Relaxed structures from a DFT study of CH3O adsorbed on N-terminated ε-TaN(10-11)

They can include metastable forms and reference structures, such as a clean host or a free molecule. Learned potentials proposed many of the starting structures, and made any amorphous part.

A slab (CH3N48OTa48), relaxed in rev-vdW-DF2 with the first 56 atoms held:
101
Lattice="10.7408 0 0 0 10.4199 0 0 0 25" pbc="T T F"
N 3.712 1.023 6
N 9.083 3.628 6
N 3.712 6.233 6
N 9.083 8.838 6
Ta 5.541 0 6.553
Ta 0.17 2.605 6.553
Ta 5.541 5.21 6.553
Ta 0.17 7.815 6.553
Ta 2.224 0 6.961
N 7.594 0.559 6.961
Ta 7.594 2.605 6.961
N 2.224 3.164 6.961
Ta 2.224 5.21 6.961
N 7.594 5.769 6.961
Ta 7.594 7.815 6.961
N 2.224 8.374 6.961
Ta 9.648 0 7.369
Ta 4.277 2.605 7.369
Ta 9.648 5.21 7.369
Ta 4.277 7.815 7.369
N 0.735 1.023 7.922
N 6.106 3.628 7.922
N 0.735 6.233 7.922
N 6.106 8.838 7.922
N 5.292 1.023 8.447
N 10.662 3.628 8.447
N 5.292 6.233 8.447
N 10.662 8.838 8.447
Ta 7.12 0 9
Ta 1.75 2.605 9
Ta 7.12 5.21 9
Ta 1.75 7.815 9
Ta 3.803 0 9.408
N 9.174 0.559 9.408
Ta 9.174 2.605 9.408
N 3.803 3.164 9.408
Ta 3.803 5.21 9.408
N 9.174 5.769 9.408
Ta 9.174 7.815 9.408
N 3.803 8.374 9.408
Ta 0.486 0 9.816
Ta 5.857 2.605 9.816
Ta 0.486 5.21 9.816
Ta 5.857 7.815 9.816
N 2.315 1.023 10.369
N 7.685 3.628 10.369
N 2.315 6.233 10.369
N 7.685 8.838 10.369
N 6.872 1.023 10.894
N 1.501 3.628 10.894
N 6.872 6.233 10.894
N 1.501 8.838 10.894
Ta 8.7 0 11.447
Ta 3.33 2.605 11.447
Ta 8.7 5.21 11.447
Ta 3.33 7.815 11.447
Ta 0.02 2.59 11.849
Ta 5.392 10.405 11.849
N 0.012 0.549 11.854
N 5.378 3.154 11.855
Ta 5.387 5.196 11.857
N 0 5.76 11.859
Ta 0.02 7.8 11.856
N 5.387 8.365 11.862
Ta 2.067 0.005 12.263
Ta 7.435 2.602 12.265
Ta 2.048 5.207 12.276
Ta 7.44 7.813 12.271
N 3.908 1.02 12.791
N 9.28 3.625 12.801
N 3.892 6.235 12.803
N 9.269 8.841 12.789
N 8.413 1.002 13.314
N 3.039 3.606 13.343
N 3.054 8.829 13.316
N 8.408 6.192 13.41
Ta 4.973 2.617 13.937
Ta 10.325 5.181 13.935
Ta 4.977 7.842 13.934
Ta 10.338 10.418 13.928
Ta 6.81 5.179 14.248
Ta 1.53 7.829 14.243
Ta 6.879 0.01 14.273
N 1.637 0.581 14.318
Ta 1.497 2.583 14.272
N 7.004 3.179 14.323
N 1.604 5.807 14.336
N 6.994 8.419 14.315
Ta 3.731 0.033 14.596
Ta 9.104 2.583 14.593
Ta 3.718 5.247 14.597
Ta 9.054 7.883 14.63
N 0.042 8.782 15.133
N 5.374 0.977 15.162
N 10.737 3.54 15.174
N 5.357 6.193 15.164
O 9.642 6.234 15.746
C 10.316 6.168 17.015
H 0.496 6.773 16.994
H 10.564 5.118 17.221
H 9.647 6.562 17.794

A slab (CH3N48OTa48), relaxed in rev-vdW-DF2 with the first 56 atoms held:
101
Lattice="10.7408 0 0 0 10.4199 0 0 0 25" pbc="T T F"
N 3.712 1.023 6
N 9.083 3.628 6
N 3.712 6.233 6
N 9.083 8.838 6
Ta 5.541 0 6.553
Ta 0.17 2.605 6.553
Ta 5.541 5.21 6.553
Ta 0.17 7.815 6.553
Ta 2.224 0 6.961
N 7.594 0.559 6.961
Ta 7.594 2.605 6.961
N 2.224 3.164 6.961
Ta 2.224 5.21 6.961
N 7.594 5.769 6.961
Ta 7.594 7.815 6.961
N 2.224 8.374 6.961
Ta 9.648 0 7.369
Ta 4.277 2.605 7.369
Ta 9.648 5.21 7.369
Ta 4.277 7.815 7.369
N 0.735 1.023 7.922
N 6.106 3.628 7.922
N 0.735 6.233 7.922
N 6.106 8.838 7.922
N 5.292 1.023 8.447
N 10.662 3.628 8.447
N 5.292 6.233 8.447
N 10.662 8.838 8.447
Ta 7.12 0 9
Ta 1.75 2.605 9
Ta 7.12 5.21 9
Ta 1.75 7.815 9
Ta 3.803 0 9.408
N 9.174 0.559 9.408
Ta 9.174 2.605 9.408
N 3.803 3.164 9.408
Ta 3.803 5.21 9.408
N 9.174 5.769 9.408
Ta 9.174 7.815 9.408
N 3.803 8.374 9.408
Ta 0.486 0 9.816
Ta 5.857 2.605 9.816
Ta 0.486 5.21 9.816
Ta 5.857 7.815 9.816
N 2.315 1.023 10.369
N 7.685 3.628 10.369
N 2.315 6.233 10.369
N 7.685 8.838 10.369
N 6.872 1.023 10.894
N 1.501 3.628 10.894
N 6.872 6.233 10.894
N 1.501 8.838 10.894
Ta 8.7 0 11.447
Ta 3.33 2.605 11.447
Ta 8.7 5.21 11.447
Ta 3.33 7.815 11.447
Ta 0.014 2.596 11.843
Ta 5.39 5.194 11.85
N 5.375 8.373 11.845
N 0.02 0.556 11.862
N 5.383 3.154 11.855
N 0.008 5.757 11.854
Ta 0.025 7.799 11.856
Ta 5.383 10.415 11.851
Ta 2.084 0.001 12.275
Ta 7.437 2.602 12.263
Ta 2.066 5.204 12.263
Ta 7.435 7.812 12.266
N 3.893 1.03 12.805
N 9.271 3.627 12.792
N 3.904 6.229 12.791
N 9.274 8.835 12.797
N 8.413 1 13.329
N 3.043 3.606 13.326
N 8.413 6.21 13.339
N 3.057 8.808 13.406
Ta 10.353 0.032 13.933
Ta 4.977 2.605 13.931
Ta 10.346 5.224 13.934
Ta 5.002 7.804 13.913
N 1.591 0.639 14.255
Ta 1.488 2.624 14.256
N 7.003 3.188 14.314
Ta 6.867 5.196 14.268
N 1.635 5.776 14.323
Ta 1.472 7.785 14.26
N 7.003 8.399 14.328
Ta 6.854 10.413 14.255
Ta 9.094 2.632 14.593
Ta 3.733 5.23 14.589
Ta 9.104 7.843 14.592
Ta 3.684 0.013 14.749
N 5.395 0.977 15.145
N 10.73 3.585 15.162
N 5.377 6.186 15.153
N 0.005 8.795 15.154
O 3.041 9.948 16.457
H 1.161 10.376 17.193
C 2.153 10.048 17.544
H 2.052 9.063 18.027
H 2.548 0.35 18.276

A slab (CH3N48OTa48), relaxed in rev-vdW-DF2 with the first 56 atoms held:
101
Lattice="10.7408 0 0 0 10.4199 0 0 0 25" pbc="T T F"
N 3.712 1.023 6
N 9.083 3.628 6
N 3.712 6.233 6
N 9.083 8.838 6
Ta 5.541 0 6.553
Ta 0.17 2.605 6.553
Ta 5.541 5.21 6.553
Ta 0.17 7.815 6.553
Ta 2.224 0 6.961
N 7.594 0.559 6.961
Ta 7.594 2.605 6.961
N 2.224 3.164 6.961
Ta 2.224 5.21 6.961
N 7.594 5.769 6.961
Ta 7.594 7.815 6.961
N 2.224 8.374 6.961
Ta 9.648 0 7.369
Ta 4.277 2.605 7.369
Ta 9.648 5.21 7.369
Ta 4.277 7.815 7.369
N 0.735 1.023 7.922
N 6.106 3.628 7.922
N 0.735 6.233 7.922
N 6.106 8.838 7.922
N 5.292 1.023 8.447
N 10.662 3.628 8.447
N 5.292 6.233 8.447
N 10.662 8.838 8.447
Ta 7.12 0 9
Ta 1.75 2.605 9
Ta 7.12 5.21 9
Ta 1.75 7.815 9
Ta 3.803 0 9.408
N 9.174 0.559 9.408
Ta 9.174 2.605 9.408
N 3.803 3.164 9.408
Ta 3.803 5.21 9.408
N 9.174 5.769 9.408
Ta 9.174 7.815 9.408
N 3.803 8.374 9.408
Ta 0.486 0 9.816
Ta 5.857 2.605 9.816
Ta 0.486 5.21 9.816
Ta 5.857 7.815 9.816
N 2.315 1.023 10.369
N 7.685 3.628 10.369
N 2.315 6.233 10.369
N 7.685 8.838 10.369
N 6.872 1.023 10.894
N 1.501 3.628 10.894
N 6.872 6.233 10.894
N 1.501 8.838 10.894
Ta 8.7 0 11.447
Ta 3.33 2.605 11.447
Ta 8.7 5.21 11.447
Ta 3.33 7.815 11.447
Ta 0.012 2.6 11.843
Ta 5.394 5.187 11.849
N 5.383 8.372 11.836
N 0.016 0.56 11.86
N 5.38 3.149 11.861
N 0.011 5.77 11.859
Ta 0.025 7.809 11.863
Ta 5.38 10.416 11.856
Ta 7.433 2.597 12.266
Ta 2.066 5.214 12.274
Ta 7.441 7.814 12.264
Ta 2.07 10.419 12.269
N 3.885 1.034 12.803
N 9.269 3.632 12.795
N 3.91 6.222 12.785
N 9.274 8.841 12.796
N 8.408 0.999 13.335
N 3.038 3.608 13.33
N 8.414 6.205 13.342
N 3.077 8.785 13.348
Ta 10.344 0.04 13.941
Ta 4.963 2.602 13.941
Ta 10.356 5.248 13.941
Ta 5.02 7.803 13.886
Ta 6.842 0 14.261
N 1.596 0.64 14.265
Ta 1.479 2.627 14.259
N 6.993 3.175 14.324
Ta 6.869 5.187 14.266
N 1.654 5.833 14.344
N 7.018 8.41 14.322
Ta 1.499 7.846 14.362
Ta 9.094 2.644 14.593
Ta 3.748 5.219 14.586
Ta 9.105 7.849 14.592
Ta 3.696 10.375 14.646
N 5.341 0.94 15.171
N 10.731 3.602 15.162
N 5.378 6.196 15.151
N 10.689 8.841 15.187
O 2.694 9.063 15.919
H 1.325 10.135 17.081
C 2.143 9.407 17.2
H 1.74 8.504 17.682
H 2.939 9.829 17.833

A slab (CH3N48OTa48), relaxed in rev-vdW-DF2 with the first 56 atoms held:
101
Lattice="10.7408 0 0 0 10.4199 0 0 0 25" pbc="T T F"
N 3.712 1.023 6
N 9.083 3.628 6
N 3.712 6.233 6
N 9.083 8.838 6
Ta 5.541 0 6.553
Ta 0.17 2.605 6.553
Ta 5.541 5.21 6.553
Ta 0.17 7.815 6.553
Ta 2.224 0 6.961
N 7.594 0.559 6.961
Ta 7.594 2.605 6.961
N 2.224 3.164 6.961
Ta 2.224 5.21 6.961
N 7.594 5.769 6.961
Ta 7.594 7.815 6.961
N 2.224 8.374 6.961
Ta 9.648 0 7.369
Ta 4.277 2.605 7.369
Ta 9.648 5.21 7.369
Ta 4.277 7.815 7.369
N 0.735 1.023 7.922
N 6.106 3.628 7.922
N 0.735 6.233 7.922
N 6.106 8.838 7.922
N 5.292 1.023 8.447
N 10.662 3.628 8.447
N 5.292 6.233 8.447
N 10.662 8.838 8.447
Ta 7.12 0 9
Ta 1.75 2.605 9
Ta 7.12 5.21 9
Ta 1.75 7.815 9
Ta 3.803 0 9.408
N 9.174 0.559 9.408
Ta 9.174 2.605 9.408
N 3.803 3.164 9.408
Ta 3.803 5.21 9.408
N 9.174 5.769 9.408
Ta 9.174 7.815 9.408
N 3.803 8.374 9.408
Ta 0.486 0 9.816
Ta 5.857 2.605 9.816
Ta 0.486 5.21 9.816
Ta 5.857 7.815 9.816
N 2.315 1.023 10.369
N 7.685 3.628 10.369
N 2.315 6.233 10.369
N 7.685 8.838 10.369
N 6.872 1.023 10.894
N 1.501 3.628 10.894
N 6.872 6.233 10.894
N 1.501 8.838 10.894
Ta 8.7 0 11.447
Ta 3.33 2.605 11.447
Ta 8.7 5.21 11.447
Ta 3.33 7.815 11.447
Ta 0.019 2.588 11.85
N 0.005 5.768 11.845
Ta 5.385 10.41 11.843
N 0.012 0.549 11.855
N 5.379 3.152 11.854
Ta 5.396 5.194 11.856
Ta 0.013 7.81 11.851
N 5.39 8.371 11.862
Ta 7.436 2.599 12.263
Ta 2.065 5.207 12.266
Ta 7.454 7.816 12.275
Ta 2.066 10.416 12.263
N 3.901 1.022 12.792
N 9.274 3.624 12.791
N 3.903 6.23 12.797
N 9.263 8.845 12.804
N 8.414 1.001 13.326
N 3.042 3.605 13.339
N 3.042 8.814 13.329
N 8.428 6.203 13.406
Ta 10.347 -0.001 13.931
Ta 4.976 2.618 13.933
Ta 10.373 5.199 13.913
Ta 4.982 7.847 13.933
Ta 6.859 0.019 14.256
N 1.632 0.582 14.314
Ta 1.497 2.59 14.268
N 7.005 3.171 14.323
Ta 6.843 5.179 14.261
N 1.633 5.794 14.328
Ta 1.484 7.808 14.255
N 6.961 8.454 14.255
Ta 3.724 0.027 14.593
Ta 9.104 2.624 14.589
Ta 3.734 5.237 14.592
Ta 9.055 7.828 14.749
N 0.025 8.792 15.145
N 5.36 0.98 15.162
N 0.006 3.58 15.153
N 5.375 6.189 15.154
O 8.411 7.347 16.459
H 6.524 7.785 17.171
C 7.513 7.461 17.536
H 7.407 6.483 18.031
H 7.901 8.193 18.262
